Relaxed structures: amorphous SiO2/HfO2 with an oxide layer of 75% Ra and 25% Zr

Each slab has the added oxide between SiO2 below and HfO2 above. Learned potentials melted, quenched and relaxed it. DFT then relaxed only its middle, for up to 12 steps.

A slab (Hf24O106Ra6Si24Zr2), relaxed in r2SCAN:
162
Lattice="10.5 0 0 0 10.5 0 0 0 30" pbc="T T F"
O 7.792 6.409 5.41
O 9.318 0.576 5.524
O 5.131 6.697 5.518
O 0.735 9.336 5.548
O 4.4 3.028 5.6
O 6.5 4.325 5.563
O 9.634 3.344 5.694
O 7.236 1.981 5.849
O 1.735 3.892 5.785
O 2.828 7.731 5.807
O 10.344 5.91 5.901
Si 6.416 5.857 5.985
Si 8.843 1.992 6.184
Si 5.953 2.95 6.165
O 9.013 8.357 6.163
Si 0.259 4.372 6.304
Si 9.833 9.723 6.26
Si 9.035 6.769 6.365
Si 2.049 9.017 6.405
Si 3.193 3.701 6.513
O 2.794 10.474 6.512
Si 3.943 6.858 6.62
O 3.531 5.275 6.994
O 3.059 2.506 7.636
O 6.294 5.914 7.614
O 9.304 1.963 7.753
O 5.747 2.725 7.754
Si 2.815 0.906 7.865
O 0.318 4.396 7.932
O 8.743 6.346 7.938
O 4.352 7.884 7.857
O 1.593 8.544 7.888
O 9.842 10.011 7.86
Si 10.226 0.905 8.587
O 1.346 0.961 8.556
Si 7.461 5.685 8.716
O 3.918 0.04 8.75
O 7.516 4.09 9.033
Si 6.567 2.77 9.145
Si 4.186 8.939 9.101
O 1.376 6.392 9.296
O 7.327 1.353 9.351
Si 0.661 4.948 9.409
Si 1.538 7.978 9.389
O 7.152 6.656 9.997
O 2.975 8.368 10.039
O 5.497 8.821 9.971
O 1.72 3.893 10.078
O 9.711 0.655 10.186
O 0.383 8.706 10.222
O 7.888 9.334 10.279
O 5.58 3.085 10.36
O 9.933 5.075 10.463
Si 7.945 0.427 10.556
Si 6.806 8.149 10.666
Si 0.173 9.959 11.226
O 1.606 0.18 11.398
O 3.893 1.448 11.551
Si 4.746 2.821 11.702
Si 2.119 3.956 11.653
O 3.727 4.128 11.824
O 7.369 0.993 11.894
Si 10.124 5.088 12.13
O 6.531 7.94 12.213
O 1.289 5.169 12.33
Si 2.497 1.114 12.377
O 9.78 9.703 12.443
O 1.785 2.589 12.468
O 9.71 3.584 12.605
O 9.313 6.223 12.854
O 5.615 2.896 13.037
Ra 6.805 5.457 13.171
Ra 4.37 8.834 13.716
O 2.824 0.531 13.809
Zr 7.104 1.649 13.88
O 9.079 1.359 14.058
Si 9.571 2.923 14.144
O 6.544 10.265 14.446
Ra 8.993 8.447 14.482
O 8.107 3.577 14.576
O 0.331 3.054 15.086
Ra 2.809 3.063 15.308
O 6.673 6.908 15.494
O 6.261 2.036 15.791
O 3.686 6.679 15.796
O 0.882 7.937 16.136
Zr 6.318 0.183 16.435
O 4.839 9.273 16.627
O 1.518 4.825 16.762
Hf 5.342 7.207 16.821
O 8.136 10.019 16.935
Hf 2.075 6.724 16.971
Ra 0.579 10.317 17.331
Ra 7.913 4.255 17.381
O 5.496 5.629 18.049
O 2.899 0.296 18.439
O 10.011 2.758 18.379
O 3.143 7.932 18.366
O 6.109 0.265 18.561
O 2.825 2.962 18.554
Hf 1.018 4.113 18.606
O 6.219 8.135 18.584
O 5.948 3.024 18.681
O 9.56 8.477 18.697
O 10.447 5.743 18.901
Hf 7.855 9.448 18.899
Hf 4.383 9.633 18.903
O 2.597 5.496 19.01
Hf 4.385 4.254 19.147
O 8.226 0.597 19.901
O 7.928 5.885 19.851
O 0.827 0.682 20.055
Hf 2.674 1.549 20.106
Hf 9.655 7.087 20.105
Hf 6.269 1.757 20.157
Hf 9.757 1.932 20.226
Hf 6.292 6.823 20.213
Hf 2.884 7.036 20.245
O 4.463 0.524 20.423
O 4.603 5.731 20.547
O 0.994 3.231 20.605
O 1.05 7.837 20.627
O 4.445 8.348 20.606
O 4.437 3.013 20.72
O 7.942 2.952 20.703
O 7.85 8.322 20.677
O 2.726 1.859 22.323
O 6.227 1.86 22.324
O 9.729 1.858 22.323
O 2.729 7.11 22.314
O 6.23 7.11 22.316
O 9.729 7.109 22.315
O 2.726 4.385 22.51
O 6.228 4.386 22.512
O 9.729 4.385 22.513
O 2.734 9.638 22.511
O 6.232 9.639 22.509
O 9.728 9.637 22.512
Hf 0.977 3.268 22.805
Hf 4.476 3.27 22.802
Hf 7.977 3.27 22.804
Hf 0.981 8.522 22.795
Hf 4.482 8.522 22.796
Hf 7.979 8.521 22.798
Hf 2.731 0.605 23.905
Hf 6.231 0.606 23.906
Hf 9.729 0.605 23.906
Hf 2.728 5.858 23.898
Hf 6.229 5.858 23.9
Hf 9.73 5.857 23.9
O 0.977 1.898 24.281
O 4.474 1.902 24.278
O 7.981 1.9 24.278
O 0.979 4.708 24.329
O 4.476 4.712 24.324
O 7.978 4.71 24.327
O 0.977 7.15 24.267
O 4.479 7.153 24.27
O 7.981 7.151 24.272
O 0.982 9.956 24.325
O 4.484 9.959 24.327
O 7.977 9.957 24.33

A slab (Hf24O106Ra6Si24Zr2), relaxed in r2SCAN:
162
Lattice="10.5 0 0 0 10.5 0 0 0 30" pbc="T T F"
O 3.676 7.601 5.316
O 3.082 10.198 5.449
O 5.307 5.463 5.531
O 2.122 2.226 5.612
O 2.661 4.949 5.606
O 0.123 4.007 5.807
O 5.762 9.239 5.822
Si 3.829 6.07 5.913
O 0.396 0.261 6.04
Si 4.127 9.036 5.995
O 7.866 4.524 6.064
O 7.292 7.121 6.056
O 8.358 9.813 6.119
Si 1.979 0.696 6.188
O 8.884 2.026 6.165
Si 1.704 3.715 6.169
Si 6.698 5.622 6.412
Si 9.169 3.607 6.49
Si 7.172 8.71 6.488
Si 9.377 0.523 6.618
O 3.804 6.419 7.496
O 4.008 9.13 7.611
O 2.336 0.606 7.783
O 1.901 3.538 7.771
O 6.119 5.39 7.963
O 9.402 3.874 8.075
O 7.287 8.563 8.122
O 9.405 0.626 8.245
O 8.967 6.445 8.358
Si 3.455 10.267 8.607
Si 4.685 5.792 8.687
Si 9.754 5.168 8.98
O 0.86 5.498 9.032
Si 8.414 7.812 9.033
O 4.608 0.813 9.129
Si 2.059 4.383 9.184
O 3.664 4.738 9.346
O 9.635 8.789 9.389
O 4.99 7.104 9.569
Si 9.841 10.392 9.674
O 3.01 9.338 9.831
O 0.85 0.067 10.313
O 5.636 3.016 10.365
O 7.526 7.507 10.422
Si 4.857 1.593 10.471
O 9.138 4.867 10.512
O 1.807 3.817 10.694
Si 5.956 7.241 10.839
O 8.829 0.352 10.852
O 3.343 1.847 10.925
Si 1.936 9.479 11.004
O 5.499 0.5 11.459
O 5.8 5.743 11.451
Si 5.65 4.132 11.59
O 1.199 8.286 11.652
Si 2.792 3.077 11.785
O 5.354 8.378 11.834
O 9.386 2.655 11.93
Si 8.685 4.1 11.913
O 7.1 3.816 12.223
Si 8.979 1.124 12.3
O 4.169 3.911 12.282
Si 4.802 9.835 12.337
O 3.112 10.009 12.284
O 2.036 2.493 13.046
O 7.592 1.035 13.106
O 10.188 0.456 13.162
O 9.097 5.011 13.209
Ra 9.751 7.855 13.238
Zr 1.611 0.456 13.789
O 5.334 10.139 13.841
Si 6.945 0.054 14.29
O 7.87 9.266 14.36
O 1.401 9.164 14.691
Si 9.056 4.754 14.889
O 9.484 3.287 15.297
Ra 1.761 4.044 15.331
O 10.117 5.939 15.368
O 1.746 1.261 15.459
O 2.65 6.499 15.532
O 6.821 0.913 15.641
O 7.756 5.329 15.713
Ra 9.543 0.49 16.246
Ra 5.241 6.521 16.2
Hf 1.928 8.038 16.306
Ra 4.294 0.885 16.554
O 3.904 3.562 16.764
O 3.639 8.816 16.938
Hf 8.998 6.661 17.034
O 10.442 8.15 16.972
O 7.434 7.845 17.052
Ra 7.163 3.244 17.637
O 9.46 2.127 18.435
O 9.245 5.033 18.418
O 1.797 4.849 18.642
O 5.294 4.979 18.61
O 1.99 7.536 18.569
Hf 3.637 3.762 18.684
O 5.351 7.567 18.75
O 8.923 9.975 18.717
O 1.819 10.052 18.707
O 5.54 10.056 18.715
O 8.976 7.476 18.942
O 2.003 2.354 18.975
Hf 7.158 8.647 18.973
Hf 3.709 8.765 19.037
Zr 0.192 8.663 19.117
O 4.643 2.112 19.159
Hf 0.26 3.457 19.182
O 7.25 1.955 20.041
Hf 8.934 0.927 20.175
Hf 1.97 6.158 20.247
Hf 1.798 0.813 20.265
Hf 5.632 0.831 20.285
Hf 8.838 5.989 20.331
Hf 5.442 6.096 20.261
O 3.633 7.335 20.523
O 7.139 7.285 20.475
O 0.289 7.265 20.557
O 3.651 10.229 20.641
O 0.138 2.054 20.666
O 0.115 4.741 20.746
O 3.635 4.741 20.684
O 7.211 4.813 20.721
O 0.187 10.024 20.713
O 7.239 9.975 20.726
O 1.931 0.672 22.389
O 5.431 0.674 22.383
O 8.922 0.674 22.385
O 1.933 5.923 22.393
O 5.435 5.926 22.395
O 8.924 5.924 22.397
O 1.936 3.394 22.582
O 5.432 3.397 22.587
O 8.931 3.398 22.585
O 1.934 8.644 22.584
O 5.437 8.644 22.587
O 8.933 8.644 22.584
Hf 0.184 4.511 22.874
Hf 3.684 4.511 22.875
Hf 7.182 4.514 22.878
Hf 0.183 9.759 22.87
Hf 3.686 9.758 22.868
Hf 7.184 9.76 22.869
Hf 1.933 1.922 23.972
Hf 5.432 1.92 23.971
Hf 8.93 1.923 23.971
Hf 1.935 7.174 23.976
Hf 5.436 7.173 23.981
Hf 8.933 7.175 23.98
O 0.176 0.627 24.341
O 3.685 0.624 24.341
O 7.178 0.627 24.343
O 0.185 5.877 24.348
O 0.184 3.067 24.394
O 3.681 3.067 24.401
O 7.182 3.069 24.401
O 3.684 5.877 24.35
O 7.181 5.877 24.359
O 0.184 8.32 24.399
O 3.684 8.319 24.399
O 7.186 8.322 24.403

A slab (Hf24O106Ra6Si24Zr2), relaxed in r2SCAN:
162
Lattice="10.5 0 0 0 10.5 0 0 0 30" pbc="T T F"
O 2.317 4.683 5.246
O 4.77 3.497 5.44
O 10.159 4.002 5.409
O 4.715 6.122 5.517
O 7.372 3.883 5.799
Si 3.841 4.795 5.839
O 1.594 2.268 6.02
Si 1.159 3.825 6.035
O 6.919 7.622 6.051
O 6.469 1.469 6.272
Si 6.066 3.047 6.323
O 2.811 0.039 6.393
Si 8.874 3.632 6.36
O 8.157 9.908 6.393
Si 5.41 7.195 6.527
O 4.389 8.449 6.595
O 8.982 2.022 6.654
O 9.612 7.793 6.807
Si 7.846 0.887 6.949
Si 8.081 8.376 6.934
Si 2.26 1.358 7.169
Si 3.17 9.232 7.286
O 3.602 4.779 7.438
O 1.856 8.238 7.452
O 1.033 4.197 7.622
O 8.996 4.578 7.683
O 5.712 3.369 7.895
Si 0.318 7.854 7.928
O 3.384 2.216 7.981
O 5.585 6.609 8.042
O 1.217 0.791 8.272
Si 4.162 3.597 8.38
O 7.768 0.681 8.535
Si 10.361 4.846 8.536
O 7.567 8.204 8.494
O 0.245 6.421 8.702
O 3.718 9.927 8.662
O 10.392 9.069 8.904
Si 6.778 6.878 9.122
Si 0.488 10.477 9.441
O 7.641 5.566 9.526
Si 8.267 1.27 9.971
O 4.054 3.858 9.964
O 9.982 4.344 10.005
O 9.859 0.937 10.077
O 7.876 2.851 10.138
Si 3.29 9.987 10.239
Si 8.385 4.4 10.428
O 6.001 7.2 10.479
O 1.682 10.073 10.459
O 3.776 8.59 10.863
O 1.982 5.26 11.004
O 3.949 0.677 11.137
O 7.568 0.552 11.249
Si 3.057 4.171 11.259
Si 5.127 8.016 11.503
O 8.716 8.546 11.506
O 2.489 2.711 11.817
O 8.324 4.772 11.962
Si 7.692 9.595 12.024
Ra 0.054 6.625 12.124
O 6.077 9.174 12.134
Si 3.218 1.401 12.423
O 4.131 4.615 12.478
O 4.642 7.167 12.768
O 2.268 0.246 13.102
Ra 6.562 3.345 13.167
Si 3.963 5.871 13.541
O 4.207 1.83 13.641
O 7.949 9.939 13.638
O 2.506 6.241 14.04
O 0.036 9.985 14.162
Si 1.52 0 14.52
O 9.217 7.662 14.649
Si 9.123 9.304 14.624
O 5.097 5.654 14.7
Ra 5.27 8.901 14.809
O 1.57 1.465 15.304
O 2.278 9.462 15.537
Zr 3.888 2.309 15.697
O 5.749 2.907 15.723
O 8.674 9.625 16.11
O 7.451 5.385 16.336
O 4.441 0.419 16.446
O 3.487 4.135 16.356
Zr 5.481 4.887 16.617
Ra 1.817 6.505 16.575
Hf 8.565 7.26 16.603
O 9.272 2.803 16.827
O 6.64 8.005 16.797
O 9.852 5.612 16.973
Hf 0.566 2.074 17.065
Ra 7.24 0.969 17.2
Hf 2.729 10.373 17.402
O 2.683 1.973 17.583
O 0.696 0.253 17.72
O 10.047 8.018 17.788
Hf 8.557 4.43 17.904
O 4.718 6.33 17.864
O 6.49 3.782 18.219
O 2.273 8.801 18.544
O 7.649 6.521 18.708
Hf 6.009 7.734 18.711
O 0.824 3.048 18.805
O 6.49 9.668 18.922
Hf 0.117 9.149 19.205
O 9.215 0.084 19.438
O 3.398 0.422 19.439
O 8.463 2.82 19.52
Hf 2.635 2.238 19.691
O 4.407 3.032 19.931
O 9.487 5.016 19.859
Hf 6.495 3.042 20.135
O 4.423 8.015 20.082
Ra 3.654 5.561 20.337
Hf 10.262 3.168 20.528
O 9.289 8.247 20.473
Hf 3.092 9.272 20.499
Hf 7.721 9.868 20.465
Hf 8.389 6.503 20.589
O 6.687 1.127 20.937
O 1.159 1.446 20.884
O 6.818 7.964 20.883
O 1.373 8.395 20.874
O 1.302 4.372 20.979
O 6.662 4.822 20.955
O 2.693 2.907 22.58
O 7.944 2.904 22.583
O 2.689 6.414 22.578
O 7.941 6.403 22.582
O 2.695 9.905 22.576
O 7.947 9.898 22.584
O 0.168 2.907 22.772
O 5.421 2.905 22.777
O 0.165 6.407 22.772
O 5.416 6.405 22.774
O 0.17 9.906 22.771
O 5.421 9.905 22.777
Hf 1.286 1.156 23.061
Hf 6.536 1.154 23.07
Hf 1.282 4.659 23.062
Hf 6.533 4.657 23.068
Hf 1.285 8.157 23.06
Hf 6.534 8.155 23.067
Hf 3.949 2.904 24.164
Hf 9.201 2.904 24.165
Hf 3.946 6.406 24.162
Hf 9.198 6.405 24.164
Hf 3.948 9.904 24.162
Hf 9.203 9.902 24.163
O 2.657 1.157 24.533
O 7.91 1.157 24.539
O 2.653 4.66 24.533
O 7.907 4.657 24.538
O 2.656 8.161 24.534
O 7.907 8.154 24.54
O 5.097 1.154 24.59
O 10.35 1.154 24.585
O 5.094 4.656 24.59
O 10.347 4.656 24.587
O 5.096 8.153 24.59
O 10.349 8.155 24.587

A slab (Hf24O106Ra6Si24Zr2), relaxed in r2SCAN:
162
Lattice="10.5 0 0 0 10.5 0 0 0 30" pbc="T T F"
O 1.498 8.148 5.265
O 4.139 8.991 5.395
O 9.318 9.075 5.367
O 6.758 9.815 5.634
O 3.448 6.298 5.685
Si 2.994 7.885 5.868
Si 0.307 8.926 6.056
O 0.81 10.486 6.159
Si 5.265 9.789 6.321
Si 8.231 9.89 6.293
O 5.073 0.924 6.495
O 8.931 0.849 6.685
O 4.364 3.748 6.726
O 0.397 2.699 6.937
Si 3.603 5.219 6.946
Si 0.012 1.104 7.048
Si 4.455 2.186 7.332
O 2.082 4.79 7.376
O 2.952 1.601 7.531
O 2.825 8.132 7.476
O 10.45 8.149 7.474
O 5.263 8.869 7.698
O 8.076 9.159 7.726
Si 1.056 3.74 8.046
O 4.382 6.175 8.053
O 8.307 6.559 8.146
Si 4.171 7.804 8.334
Si 9.045 8.014 8.304
O 0.596 0.721 8.546
O 5.297 2.321 8.731
O 6.665 4.502 8.846
Si 2.056 1.378 8.864
O 10.365 4.466 8.852
O 1.752 2.923 9.279
Si 7.535 5.771 9.348
Si 6.498 3.028 9.556
O 7.832 2.231 9.744
O 3.921 7.973 9.899
O 9.069 8.29 9.943
O 2.946 0.638 9.963
O 6.792 6.961 10.211
Si 10.136 4.75 10.399
O 8.648 5.313 10.474
O 3.526 4.58 10.834
O 0.91 5.711 10.803
O 5.858 3.34 11.047
Si 7.829 7.981 11.024
O 7.011 9.406 11.351
Si 3.595 8.066 11.463
Si 3.128 0.514 11.586
O 10.205 3.607 11.58
Si 2.314 5.348 11.558
Si 4.446 3.565 11.768
O 2.69 9.327 11.824
O 4.752 0.119 11.932
Ra 8.466 1.308 11.954
O 3.64 2.18 12.117
O 2.788 6.796 12.079
O 1.584 0.88 12.16
O 4.986 8.045 12.307
O 8.329 7.448 12.43
Si 5.77 9.492 12.451
O 1.905 4.436 12.839
Si 0.426 3.83 13.035
O 4.615 4.182 13.257
Ra 0.262 7.924 13.426
Si 1.235 1.006 13.735
O 6.159 2.068 13.776
O 0.377 2.43 13.791
O 10.234 4.986 13.954
O 6.244 9.571 13.964
Ra 6.298 6.361 14.14
O 8.266 3.492 14.179
O 0.28 10.389 14.318
Zr 4.246 2.365 14.382
O 2.602 1.224 14.562
Si 7.245 2.429 14.912
Si 9.259 4.392 15.153
O 7.987 1.06 15.257
O 8.366 5.619 15.763
O 8.113 8.48 15.859
O 3.957 3.502 16.007
O 0.468 7.121 15.983
Hf 6.712 9.93 15.981
O 5.13 1.091 16.082
O 6.713 3.337 16.169
O 10.027 3.596 16.275
Ra 10.085 0.87 16.888
O 5.762 6.05 16.877
Hf 9.344 7.33 16.923
O 5.387 8.819 16.965
Ra 1.806 5.019 17.072
Hf 5.048 2.551 17.367
Zr 7.265 4.967 17.612
O 7.536 0.222 17.71
O 9.086 5.688 18.264
Hf 5.168 7.424 18.326
O 9.607 8.678 18.325
O 3.498 2.531 18.626
O 6.504 3.38 18.65
O 3.274 7.822 18.75
O 3.297 5.259 19.314
O 6.55 6.012 19.261
O 10.39 3.326 19.415
O 6.406 8.627 19.54
O 0.233 0.135 19.615
O 0.77 6.725 19.607
Ra 3.143 10.448 19.59
Hf 7.355 10.423 19.619
O 5.783 1.103 19.952
Hf 10.038 5.199 20.196
Hf 10.232 8.508 20.185
Hf 3.118 3.527 20.344
O 8.343 1.571 20.421
Hf 2.776 6.83 20.48
Hf 10.439 1.745 20.648
Hf 6.773 2.848 20.557
O 8.868 6.917 20.704
O 1.893 1.992 20.851
Hf 6.85 7.08 20.861
O 4.764 7.246 20.873
O 8.321 4.211 21.019
O 1.622 8.705 21.017
O 8.526 9.417 21.017
O 4.999 3.776 21.057
O 1.511 4.684 21.055
O 3.24 0.403 22.617
O 6.76 0.405 22.622
O 10.255 0.411 22.623
O 3.256 5.656 22.621
O 6.738 5.659 22.622
O 10.257 5.66 22.617
O 3.249 3.127 22.804
O 6.745 3.133 22.81
O 10.251 3.137 22.82
O 3.253 8.379 22.812
O 6.757 8.383 22.82
O 10.255 8.383 22.81
Hf 8.498 4.248 23.103
Hf 1.503 4.25 23.101
Hf 4.995 4.252 23.105
Hf 1.504 9.501 23.103
Hf 5.003 9.494 23.101
Hf 8.507 9.502 23.109
Hf 3.247 1.663 24.198
Hf 6.748 1.666 24.201
Hf 10.251 1.664 24.206
Hf 3.252 6.913 24.205
Hf 6.752 6.912 24.206
Hf 10.255 6.916 24.2
O 1.499 0.372 24.578
O 4.998 0.372 24.565
O 8.505 0.374 24.58
O 1.505 2.815 24.629
O 4.995 2.813 24.629
O 8.493 2.813 24.628
O 1.505 5.623 24.572
O 4.997 5.62 24.583
O 8.5 5.623 24.569
O 1.502 8.065 24.631
O 5.002 8.062 24.632
O 8.507 8.063 24.632

A slab (Hf24O106Ra6Si24Zr2), relaxed in r2SCAN:
162
Lattice="10.5 0 0 0 10.5 0 0 0 30" pbc="T T F"
O 9.98 6.447 5.21
O 8.835 9.25 5.23
O 8.344 1.584 5.637
O 1.002 4.284 5.556
Si 9.176 7.733 5.848
O 4.013 0.08 6.011
O 3.7 4.014 5.973
O 8.813 4.104 5.951
O 7.734 7.048 6.04
O 5.351 8.254 6.004
O 2.123 1.965 6.076
Si 10.143 5.045 6.05
Si 8.335 0.041 6.159
O 6.27 3.27 6.222
Si 2.203 3.553 6.381
O 1.362 9.98 6.435
Si 7.845 2.907 6.472
O 6.756 10.362 6.499
O 5.545 5.747 6.591
Si 5.262 9.753 6.627
Si 2.582 0.539 6.664
Si 6.294 7.138 6.721
Si 5.084 4.227 6.79
O 10.095 8.07 7.145
O 9.394 0.018 7.414
Si 0.196 9.522 7.5
O 10.331 5.324 7.652
O 1.98 3.914 7.97
O 7.871 2.614 8.087
O 4.989 9.603 8.214
O 2.798 0.661 8.263
O 6.611 7.559 8.269
O 4.756 4.007 8.359
Si 0.583 4.335 8.699
O 10.26 2.956 8.872
O 0.914 9.46 8.949
O 3.981 6.444 9.236
Si 6.085 8.772 9.196
Si 8.702 3.057 9.387
Si 2.238 10.217 9.496
Si 4.383 4.902 9.651
O 7.499 9.332 9.818
O 8.559 4.567 10.009
O 0.565 5.236 10.051
O 2.985 8.901 10.102
O 9.131 7.169 10.331
Si 3.861 7.59 10.419
O 8.127 2.046 10.501
O 5.354 8.218 10.522
O 1.967 0.791 10.637
O 5.74 4.847 10.59
O 3.191 4.442 10.663
Si 9.607 5.633 10.705
Si 8.514 8.572 10.84
O 9.65 9.683 11.217
O 5.628 1.133 11.538
Si 7.032 1.779 11.664
O 3.48 6.777 11.765
Si 1.64 1.392 12.097
Si 3.14 5.171 12.147
O 10.492 1.573 12.17
Si 5.98 4.611 12.166
O 9.707 5.488 12.291
O 7.791 8.309 12.307
Si 9.572 0.288 12.388
O 6.84 3.242 12.514
O 8.023 0.813 12.649
O 2.388 2.679 12.561
O 6.816 5.819 12.805
O 4.518 4.562 12.902
O 1.95 0.157 13.15
O 1.932 5.32 13.171
Si 7.419 7.137 13.445
Ra 4.358 1.693 13.815
O 9.757 10.101 13.866
Zr 0.236 6.085 13.984
O 8.76 6.958 14.319
O 6.451 8.078 14.364
Hf 7.721 9.67 14.361
Zr 1.393 9.724 14.832
O 6.646 0.599 14.924
O 1.093 7.74 14.907
Ra 8.547 2.891 14.983
O 10.43 5.019 15.552
O 3.029 10.157 15.729
O 6.846 4.515 16.11
O 8.215 9.169 16.252
O 0.406 0.116 16.41
Ra 5.29 9.961 16.918
Ra 8.48 6.521 17.052
O 8.533 1.397 17.361
O 5.132 2.251 17.381
Ra 1.863 6.675 17.415
Hf 5.622 4.298 17.527
Hf 9.412 10.069 17.489
O 4.423 5.97 17.594
Ra 1.825 1.744 18.169
O 10.244 8.427 18.499
O 6.645 5.656 18.8
O 6.607 8.424 18.849
O 3.481 8.193 18.93
O 10.111 3.202 18.97
O 6.851 3.276 19.044
O 3.73 3.552 18.981
Hf 5.139 7.034 19.211
Hf 8.497 1.988 19.267
Hf 5.142 1.995 19.424
O 4.01 0.412 19.494
O 9.314 0.165 19.564
O 6.765 0.767 19.879
O 1.554 5.418 19.923
O 1.461 10.405 20.019
Hf 10.456 9.108 20.404
O 8.779 5.527 20.474
Hf 3.129 9.385 20.502
Hf 10.439 4.357 20.564
Hf 3.205 4.462 20.643
Hf 7.026 4.642 20.616
Hf 6.918 9.402 20.561
O 4.927 5.691 20.696
O 5.135 8.478 21.026
O 8.509 3.038 21.086
O 1.634 3.135 21.099
O 5.078 3.064 21.123
O 1.587 8.118 21.103
O 8.58 8.453 21.078
O 3.332 4.254 22.713
O 6.837 4.259 22.716
O 10.334 4.256 22.71
O 3.347 9.508 22.721
O 6.843 9.51 22.726
O 10.338 9.505 22.723
O 3.338 1.732 22.911
O 6.839 1.735 22.917
O 10.339 1.731 22.904
O 3.338 6.985 22.908
O 6.838 6.986 22.916
O 10.339 6.984 22.909
Hf 1.587 2.849 23.195
Hf 5.088 2.85 23.202
Hf 8.59 2.85 23.198
Hf 1.589 8.101 23.203
Hf 5.09 8.102 23.207
Hf 8.59 8.104 23.208
Hf 3.34 0.266 24.302
Hf 6.84 0.268 24.307
Hf 10.341 0.268 24.3
Hf 3.335 5.514 24.295
Hf 6.837 5.515 24.3
Hf 10.336 5.514 24.293
O 1.587 1.418 24.726
O 5.087 1.417 24.731
O 8.593 1.419 24.728
O 1.585 4.225 24.663
O 5.086 4.225 24.669
O 8.587 4.226 24.667
O 1.587 6.664 24.724
O 5.084 6.664 24.731
O 8.589 6.665 24.728
O 1.592 9.476 24.672
O 5.09 9.478 24.677
O 8.59 9.477 24.68

A slab (Hf24O106Ra6Si24Zr2), relaxed in r2SCAN:
162
Lattice="10.5 0 0 0 10.5 0 0 0 30" pbc="T T F"
O 6.786 10.088 5.359
O 1.712 0.873 5.487
O 9.535 0.22 5.564
O 4.285 0.281 5.552
O 4.627 8.132 5.618
O 7.779 2.079 5.918
O 3.583 2.873 5.911
O 4.343 5.45 5.866
O 2.183 6.984 5.934
Si 5.308 9.598 5.969
Si 8.001 0.454 6.097
Si 3.167 1.306 6.12
O 9.868 6.897 6.243
Si 0.483 0.132 6.299
Si 3.774 6.914 6.33
O 8.024 4.979 6.51
O 0.832 9.074 6.572
Si 4.42 4.039 6.694
Si 0.841 7.464 6.721
Si 7.532 3.424 6.842
O 5.934 3.531 6.9
Si 8.569 6.41 7.132
O 7.524 7.674 7.374
O 5.565 9.463 7.566
O 7.997 10.326 7.626
O 0.487 0.898 7.746
O 3.092 1.121 7.725
O 3.866 6.94 7.974
Si 7.041 9.083 8.128
O 8.294 2.97 8.193
O 3.903 4.361 8.208
O 1.005 6.893 8.245
O 9.058 6.115 8.643
Si 1.804 0.98 8.69
Si 3.947 5.738 9.081
O 0.711 4.527 9.163
Si 0.072 6.033 9.226
O 6.969 8.95 9.717
Si 8.348 2.837 9.806
O 5.416 5.69 9.816
O 2.027 10.28 9.763
Si 0.912 3.07 9.865
O 7.777 1.417 10.321
O 2.84 5.857 10.259
O 9.889 2.771 10.35
O 7.509 4.07 10.444
O 4.436 9.334 10.509
O 10.494 6.764 10.636
O 3.746 1.406 10.695
Si 6.035 4.593 10.879
Si 3.258 10.396 10.867
O 5.022 3.352 10.954
Si 5.965 9.085 10.983
O 1.969 3.075 11.076
Si 3.602 2.817 11.625
Si 7.837 0.782 11.809
Si 2.841 5.763 11.896
O 6.16 7.829 11.931
O 6.468 10.325 11.915
Si 0.227 7.095 12.195
O 9.098 10.367 12.226
O 6.142 5.325 12.327
O 3.377 4.355 12.442
O 2.797 10.191 12.404
O 3.842 6.877 12.47
O 1.362 5.941 12.566
O 0.782 8.539 12.64
Si 5.423 6.718 12.841
O 7.46 1.763 13.021
O 9.34 7.11 13.014
O 3.551 2.074 13.135
Si 3.243 0.565 13.7
Zr 9.728 9.18 13.773
Zr 6.599 0.341 14.304
O 4.611 10.472 14.327
O 5.647 6.835 14.394
O 7.786 9.238 14.489
Ra 1.715 3.748 14.591
O 2.14 0.678 14.877
Ra 8.056 5.815 14.858
O 9.612 3.661 15.233
O 9.873 0.275 15.392
O 7.318 1.802 15.54
O 9.79 7.955 15.619
Hf 9.192 2.168 16.275
Ra 4.6 8.17 16.326
O 6.404 10.234 16.316
O 3.648 3.934 16.43
O 1.567 5.876 16.381
Hf 1.128 0.047 16.603
O 2.034 8.773 16.563
Hf 8.204 9.199 16.718
O 7.301 7.544 16.993
Hf 0.61 7.489 17.104
O 0.617 1.951 17.176
Ra 5.441 2.203 17.409
O 10.192 9.496 17.643
Hf 2.789 5 17.761
O 8.282 2.77 17.951
O 4.219 6.276 18.439
O 2.272 0.393 18.515
O 0.938 4.217 18.594
O 7.552 10.014 18.593
O 9.819 6.927 18.664
O 1.834 6.843 18.865
Hf 1.399 2.243 19.111
O 3.317 3.352 19.135
Ra 6.999 6.436 19.397
O 6.365 3.543 19.765
Hf 0.266 5.593 19.806
O 10.151 1.893 19.909
Hf 8.381 2.875 19.933
O 4.674 8.855 19.9
O 4.837 1.091 20.138
Hf 6.429 10.156 20.172
O 9.025 4.751 20.281
Hf 3.374 6.9 20.298
Ra 9.944 9.599 20.283
Hf 3.235 10.332 20.296
Hf 4.609 3.413 20.655
O 4.702 5.361 20.801
O 7.453 1.317 20.89
O 2.165 1.481 20.904
O 1.979 5.389 20.924
O 2.202 8.615 20.895
O 7.354 8.618 20.958
O 3.468 3.31 22.544
O 8.719 3.306 22.54
O 3.468 6.809 22.543
O 8.717 6.805 22.541
O 3.468 10.307 22.543
O 8.717 10.305 22.541
O 0.939 3.306 22.739
O 6.19 3.305 22.738
O 0.94 6.808 22.738
O 6.189 6.805 22.736
O 0.94 10.308 22.739
O 6.188 10.306 22.736
Hf 2.052 1.557 23.027
Hf 7.302 1.556 23.023
Hf 2.053 5.059 23.027
Hf 7.303 5.056 23.023
Hf 2.054 8.558 23.026
Hf 7.302 8.556 23.024
Hf 4.717 3.306 24.128
Hf 9.965 3.305 24.127
Hf 4.716 6.805 24.127
Hf 9.965 6.805 24.126
Hf 4.716 10.305 24.128
Hf 9.966 10.305 24.128
O 3.418 1.559 24.501
O 5.861 1.555 24.549
O 8.668 1.558 24.498
O 0.609 5.056 24.549
O 3.418 5.062 24.503
O 5.861 5.055 24.549
O 8.668 5.057 24.499
O 3.419 8.559 24.502
O 5.862 8.555 24.547
O 8.668 8.556 24.499
O 0.61 1.555 24.551
O 0.61 8.556 24.551
